Relaxed surfaces of CoTiGe (F-43m)

Miller indices refer to the conventional cell with roughly a = 5.7 Å. A slab's termination, or an adsorbate's site, needn't be the most stable one. Unless it was free, the lattice is the bulk crystal's, which may come from another functional.

A (111) slab (4 Co, 4 Ge and 4 Ti atoms, net moment 3.6 μB), relaxed in r2SCAN with the first 6 atoms held:
12
Lattice="3.9772 0 0 -1.9886 3.4444 0 0 0 26.0658" pbc="T T F"
Ti 0 2.296 10.597
Co 1.989 1.148 11.409
Ge 0 0 12.221
Ti 1.989 1.148 13.845
Co 0 0 14.657
Ge 0 2.296 15.468
Ti 0 0 7.528
Co 0 2.296 8.191
Ge 1.989 1.148 8.973
Ti 0 0 17.027
Co 0 2.296 18.004
Ge 1.989 1.148 18.407

A (100) slab (8 Co, 8 Ge and 8 Ti atoms, net moment 2.6 μB), relaxed in r2SCAN:
24
Lattice="5.6246 0 0 0 5.6246 0 0 0 25.9492" pbc="T T F"
Co 4.218 1.406 7.465
Ge 2.8 2.825 8.795
Ge 0.012 5.612 8.795
Ti 2.865 0.053 8.85
Ti 5.572 2.759 8.85
Co 1.406 1.406 10.086
Co 4.218 4.218 10.086
Ti 0 0 11.6
Ge 0.002 2.814 11.581
Ti 2.812 2.812 11.6
Ge 2.811 5.623 11.581
Co 4.218 1.406 12.977
Co 1.406 4.218 12.972
Ti 2.812 0 14.35
Ti 0 2.812 14.35
Ge 5.623 0.002 14.368
Ge 2.814 2.811 14.368
Co 1.406 1.406 15.863
Co 4.218 4.218 15.863
Ti 2.759 2.865 17.099
Ti 0.053 5.572 17.099
Ge 2.825 0.012 17.154
Ge 5.612 2.8 17.154
Co 1.406 4.218 18.484

A (110) slab (6 Co, 6 Ge and 6 Ti atoms, net moment 0.6 μB), relaxed in r2SCAN:
18
Lattice="3.9772 0 0 0 5.6246 0 0 0 24.643" pbc="T T F"
Co 1.989 4.16 7.326
Ti 0 0.037 7.476
Ge 0 2.944 7.49
Co 0 1.378 9.261
Ti 1.989 2.805 9.419
Ge 1.989 5.6 9.378
Co 1.989 4.202 11.322
Ti 0 5.606 11.337
Ge 0 2.796 11.356
Co 0 1.39 13.321
Ti 1.989 2.794 13.306
Ge 1.989 5.608 13.287
Ti 0 5.618 15.224
Ge 0 2.788 15.265
Co 1.989 4.19 15.382
Ge 1.989 0.131 17.153
Ti 1.989 2.85 17.167
Co 0 1.348 17.317

A (210) slab (18 Co, 18 Ge and 18 Ti atoms, net moment 4.4 μB), relaxed in r2SCAN:
54
Lattice="5.6246 0 0 0 12.577 0 0 0 26.0193" pbc="T T F"
Ge 1.968 9.353 7.852
Co 4.352 0.67 8.054
Co 1.48 7.137 8.058
Ge 2.776 5.166 8.476
Ge 0.122 11.241 8.592
Ti 0.07 5.328 8.717
Ti 4.193 3.11 8.919
Ti 2.978 11.513 8.875
Co 4.089 9.456 9.043
Co 1.353 3.239 9.142
Ge 2.683 1.327 9.89
Ge 5.551 7.676 9.919
Ti 0.009 1.122 9.97
Ti 2.746 7.534 9.956
Co 4.196 5.668 10.44
Co 1.414 11.939 10.506
Ge 5.563 3.798 11.121
Ti 5.565 10.092 11.131
Ti 2.688 3.859 11.175
Ge 2.754 10.049 11.178
Co 4.173 1.934 11.677
Co 1.358 8.189 11.748
Ti 2.794 0.02 12.395
Ge 2.748 6.306 12.42
Ti 5.543 6.321 12.397
Ge 5.583 12.569 12.422
Co 1.311 4.402 13.01
Co 4.176 10.69 13.01
Ge 2.748 2.498 13.6
Ti 5.543 2.483 13.623
Ti 2.794 8.784 13.624
Ge 5.583 8.812 13.597
Co 1.358 0.615 14.272
Co 4.173 6.87 14.342
Ti 2.688 4.945 14.844
Ge 2.754 11.332 14.842
Ge 5.563 5.006 14.898
Ti 5.565 11.289 14.888
Co 1.414 9.442 15.513
Co 4.196 3.136 15.579
Ti 0.009 7.682 16.049
Ge 5.551 1.128 16.1
Ti 2.746 1.27 16.064
Ge 2.683 7.477 16.129
Co 1.353 5.565 16.878
Co 4.089 11.925 16.977
Ti 4.193 5.694 17.101
Ti 2.978 9.868 17.144
Ti 0.07 3.476 17.303
Ge 0.122 10.14 17.427
Ge 2.776 3.638 17.544
Co 1.48 1.666 17.962
Co 4.352 8.134 17.965
Ge 1.968 12.028 18.168

A (331) slab (8 Co, 8 Ge and 8 Ti atoms, net moment 2.9 μB), relaxed in r2SCAN with the first 10 atoms held:
24
Lattice="3.9772 0 0 1.9886 8.6681 0 0 0 24.3778" pbc="T T F"
Co 1.989 5.018 10.253
Ge 3.977 3.65 10.576
Ti 3.977 0.912 11.221
Co 3.977 8.212 11.544
Ge 1.989 6.843 11.866
Ti 1.989 4.106 12.512
Co 3.977 2.737 12.834
Ge 1.989 1.369 13.157
Ti 3.977 7.299 13.802
Co 1.989 5.931 14.124
Ti 3.977 0.082 7.516
Co 3.977 7.272 7.661
Ge 1.989 6.082 8.141
Ti 1.989 3.167 8.755
Co 3.977 1.79 8.972
Ge 1.989 0.45 9.331
Ti 3.977 6.414 10.025
Ge 3.977 4.578 14.387
Ti 3.977 1.896 15.022
Ge 1.989 7.878 15.523
Co 1.989 0.474 15.607
Ti 1.989 5.157 16.212
Co 3.977 3.703 16.693
Ge 1.989 2.534 16.805

A (311) slab (28 Co, 28 Ge and 28 Ti atoms, net moment 4.2 μB), relaxed in r2SCAN with the first 36 atoms held:
84
Lattice="6.8887 0 0 -2.2962 15.2316 0 0 0 26.9952" pbc="T T F"
Co 4.592 2.769 11.166
Co 5.741 6.577 11.166
Co 0 10.385 11.166
Co 1.148 14.193 11.166
Ti 2.296 3.462 11.59
Ti 3.444 7.27 11.59
Ti 4.592 11.077 11.59
Ti -1.148 14.885 11.59
Ge 3.444 1.039 12.438
Ge 4.592 4.846 12.438
Ge -1.148 8.654 12.438
Ge 0 12.462 12.438
Co 1.148 1.731 12.862
Co 2.296 5.539 12.862
Co 3.444 9.347 12.862
Co 4.592 13.155 12.862
Ti 5.741 2.423 13.286
Ti 0 6.231 13.286
Ti 1.148 10.039 13.286
Ti 2.296 13.847 13.286
Ge 0 0 14.134
Ge 1.148 3.808 14.134
Ge 2.296 7.616 14.134
Ge 3.444 11.424 14.134
Co 4.592 0.692 14.558
Co 5.741 4.5 14.558
Co 0 8.308 14.558
Co 1.148 12.116 14.558
Ti 2.296 1.385 14.981
Ti 3.444 5.193 14.981
Ti 4.592 9 14.981
Ti -1.148 12.808 14.981
Ge 4.592 2.769 15.829
Ge 5.741 6.577 15.829
Ge 0 10.385 15.829
Ge 1.148 14.193 15.829
Co 0.723 12.108 7.996
Ge 2.043 9.931 8.312
Ti 4.912 13.082 8.407
Ge 3.843 2.979 8.791
Ge 4.948 6.827 8.818
Ge 0.299 14.348 8.802
Ge -0.875 10.765 8.943
Co 3.607 11.389 9.348
Co 2.464 7.64 9.354
Co 1.389 3.728 9.452
Co -2.058 15.139 9.458
Ti 4.814 0.574 9.844
Ti 5.938 4.435 9.837
Ti 4.398 9.075 9.782
Ti 2.289 1.359 9.914
Ti 3.416 5.194 9.91
Ti 0.121 8.28 9.853
Ti 1.276 12.132 10.081
Ge 1.109 5.922 10.746
Ge 3.524 13.472 10.74
Ge -0.039 2.081 10.762
Ge 2.207 9.693 10.923
Co 2.296 3.466 16.28
Co 3.422 7.261 16.29
Co 4.563 11.078 16.26
Co -1.168 14.909 16.267
Ti 5.697 0.382 16.625
Ti -0.027 4.168 16.609
Ti 1.083 7.938 16.638
Ti 2.278 11.779 16.666
Ge 1.102 1.784 17.429
Ge 3.341 9.362 17.405
Ge 4.508 13.185 17.426
Ge 2.224 5.534 17.499
Co 5.738 2.375 18.063
Co -0.02 6.263 18.109
Co 1.122 9.989 18.15
Co 2.293 13.887 18.137
Ti 3.435 3.255 18.179
Ti 4.448 6.856 18.185
Ti -0.107 14.569 18.249
Ti -1.278 10.771 18.265
Ge 0.917 12.178 19.034
Ge 4.321 0.821 19.088
Ge -0.316 8.375 19.1
Co 2.153 1.497 19.532
Co 4.366 9.017 19.505
Co -1.268 12.843 19.521
